Relaxed structures: Fm-3m Cu(110) on Pnna SnWO4(010)

6 cells of Cu(110) on 2 of SnWO4(010), with [1-10] along [001]; the film is strained by +3.9% and −1.4% in the plane and −1.2% along its normal. The learned potential PET-MAD placed the film on the substrate, for up to three pairs of terminations. DFT then relaxed up to 6 Å on each side of the interface, with the rest of the substrate held and the rest of the film rigid, and the same atoms of each slab alone.

The interface (Cu60O64Sn16W16), relaxed in r2SCAN+rVV10:
156
Lattice="4.9797 0 0 0 11.1277 0 0 0 50.4" pbc="T T F"
Sn 3.763 3.904 7.589
Sn 3.763 9.468 7.589
O 4.376 2.086 8.438
O 4.376 7.65 8.438
O 0.465 4.723 8.486
O 0.465 10.286 8.486
O 2.748 3.66 9.527
O 2.748 9.224 9.527
O 2.319 0.748 9.57
O 2.319 6.312 9.57
W 3.699 1.724 10.103
W 1.234 4.558 10.145
W 3.699 7.288 10.103
W 1.234 10.122 10.145
O 4.814 0.427 10.681
O 0.26 3.183 10.712
O 4.814 5.991 10.681
O 0.26 8.746 10.712
O 2.979 2.248 11.773
O 1.988 5.019 11.836
O 2.979 7.812 11.773
O 1.988 10.583 11.836
Sn 1.387 1.391 13.004
Sn 3.593 4.173 13.004
Sn 1.387 6.955 13.004
Sn 3.593 9.737 13.004
O 2.982 0.553 14.22
O 1.998 3.335 14.22
O 2.982 6.117 14.22
O 1.998 8.899 14.22
O 0.001 2.081 15.363
O 4.978 4.863 15.363
O 0.001 7.645 15.363
O 4.978 10.427 15.363
W 3.735 0.894 15.921
W 1.245 3.675 15.921
W 3.735 6.457 15.921
W 1.245 9.239 15.921
O 2.489 2.081 16.478
O 2.491 4.863 16.478
O 2.489 7.645 16.478
O 2.491 10.427 16.478
O 4.487 0.553 17.621
O 0.492 3.335 17.621
O 4.487 6.117 17.621
O 0.492 8.899 17.621
Sn 1.103 1.391 18.837
Sn 3.877 4.173 18.837
Sn 1.103 6.955 18.837
Sn 3.877 9.737 18.837
O 4.487 2.229 20.054
O 0.492 5.011 20.054
O 4.487 7.793 20.054
O 0.492 10.575 20.054
O 2.489 0.701 21.197
O 2.491 3.483 21.197
O 2.489 6.264 21.197
O 2.491 9.046 21.197
W 3.735 1.888 21.754
W 1.245 4.67 21.754
W 3.735 7.452 21.754
W 1.245 10.234 21.754
O 0.001 0.701 22.312
O 4.978 3.483 22.312
O 0.001 6.264 22.312
O 4.978 9.046 22.312
O 2.982 2.229 23.454
O 1.998 5.011 23.454
O 2.982 7.793 23.454
O 1.998 10.575 23.454
Sn 1.387 1.391 24.671
Sn 3.593 4.173 24.671
Sn 1.387 6.955 24.671
Sn 3.593 9.737 24.671
O 2.988 6.08 25.819
O 2.976 0.557 25.874
O 2.009 8.879 25.87
O 2.027 3.315 25.97
O 4.744 7.921 26.925
O 4.741 2.37 27.015
O 0.106 5.071 27.007
O 0.175 10.727 26.962
W 3.771 6.544 27.483
W 1.29 9.434 27.524
W 3.737 1.01 27.567
W 1.272 3.803 27.625
O 2.263 7.505 28.076
O 2.663 10.387 28.121
O 2.26 1.943 28.212
O 2.571 4.885 28.173
O 4.519 0.792 29.227
O 4.523 6.371 29.163
O 0.57 9.036 29.16
O 0.583 3.428 29.311
Sn 1.224 7.236 29.903
Sn 1.189 1.618 30.213
Cu 2.317 3.592 31.923
Cu 4.796 3.612 31.851
Cu 2.26 10.923 31.86
Cu 4.743 10.9 31.856
Cu 2.301 7.222 32.071
Cu 4.734 7.239 32.063
Cu 1.031 1.699 32.975
Cu 3.547 1.696 32.98
Cu 1.042 5.377 33.114
Cu 3.538 5.371 33.108
Cu 1.027 9.123 33.072
Cu 3.511 9.129 33.061
Cu 2.285 3.516 34.333
Cu 4.775 3.521 34.3
Cu 2.288 10.989 34.296
Cu 4.775 10.987 34.289
Cu 2.292 7.26 34.409
Cu 4.785 7.263 34.401
Cu 1.041 1.683 35.529
Cu 3.528 1.687 35.541
Cu 1.043 5.38 35.585
Cu 3.534 5.378 35.585
Cu 1.048 9.141 35.569
Cu 3.541 9.143 35.569
Cu 2.283 3.535 36.804
Cu 4.78 3.528 36.788
Cu 2.291 7.264 36.823
Cu 4.778 7.262 36.818
Cu 2.288 10.978 36.797
Cu 4.78 10.984 36.788
Cu 1.043 1.696 38.05
Cu 3.533 1.696 38.05
Cu 1.043 5.405 38.05
Cu 3.533 5.405 38.05
Cu 1.043 9.114 38.05
Cu 3.533 9.114 38.05
Cu 2.29 3.551 39.274
Cu 4.78 3.551 39.274
Cu 2.29 7.26 39.274
Cu 4.78 7.26 39.274
Cu 2.29 10.969 39.274
Cu 4.78 10.969 39.274
Cu 1.051 1.696 40.485
Cu 3.541 1.696 40.485
Cu 1.051 5.406 40.485
Cu 3.541 5.406 40.485
Cu 1.051 9.115 40.485
Cu 3.541 9.115 40.485
Cu 2.295 3.549 41.785
Cu 4.785 3.549 41.785
Cu 2.295 7.258 41.785
Cu 4.785 7.258 41.785
Cu 2.295 10.967 41.785
Cu 4.785 10.967 41.785
Cu 1.049 1.694 42.879
Cu 3.539 1.694 42.879
Cu 1.049 5.403 42.879
Cu 3.539 5.403 42.879
Cu 1.049 9.112 42.879
Cu 3.539 9.112 42.879

The strained slab of Fm-3m Cu(110) alone (Cu60), relaxed in r2SCAN+rVV10:
60
Lattice="4.9797 0 0 0 11.1277 0 0 0 24" pbc="T T F"
Cu 2.275 3.551 6.521
Cu 4.765 3.551 6.521
Cu 2.275 7.26 6.521
Cu 4.765 7.26 6.521
Cu 2.275 10.969 6.521
Cu 4.765 10.969 6.521
Cu 1.03 1.696 7.608
Cu 3.52 1.696 7.608
Cu 1.03 5.406 7.608
Cu 3.52 5.406 7.608
Cu 1.03 9.115 7.608
Cu 3.52 9.115 7.608
Cu 2.275 3.551 8.913
Cu 4.764 3.551 8.913
Cu 2.275 7.261 8.913
Cu 4.764 7.261 8.913
Cu 2.275 10.97 8.913
Cu 4.764 10.97 8.913
Cu 1.028 1.697 10.128
Cu 3.518 1.697 10.128
Cu 1.028 5.406 10.128
Cu 3.518 5.406 10.128
Cu 1.028 9.115 10.128
Cu 3.518 9.115 10.128
Cu 2.272 3.551 11.372
Cu 4.762 3.551 11.372
Cu 2.272 7.261 11.372
Cu 4.762 7.261 11.372
Cu 2.272 10.97 11.372
Cu 4.762 10.97 11.372
Cu 1.026 1.697 12.614
Cu 3.516 1.697 12.614
Cu 1.026 5.406 12.614
Cu 3.516 5.406 12.614
Cu 1.026 9.115 12.614
Cu 3.516 9.115 12.614
Cu 2.273 3.551 13.838
Cu 4.763 3.551 13.838
Cu 2.273 7.261 13.838
Cu 4.763 7.261 13.838
Cu 2.273 10.97 13.838
Cu 4.763 10.97 13.838
Cu 1.034 1.697 15.049
Cu 3.524 1.697 15.049
Cu 1.034 5.406 15.049
Cu 3.524 5.406 15.049
Cu 1.034 9.116 15.049
Cu 3.524 9.116 15.049
Cu 2.278 3.549 16.348
Cu 4.768 3.549 16.348
Cu 2.278 7.259 16.348
Cu 4.768 7.259 16.348
Cu 2.278 10.968 16.348
Cu 4.768 10.968 16.348
Cu 1.032 1.694 17.443
Cu 3.522 1.694 17.443
Cu 1.032 5.404 17.443
Cu 3.522 5.404 17.443
Cu 1.032 9.113 17.443
Cu 3.522 9.113 17.443
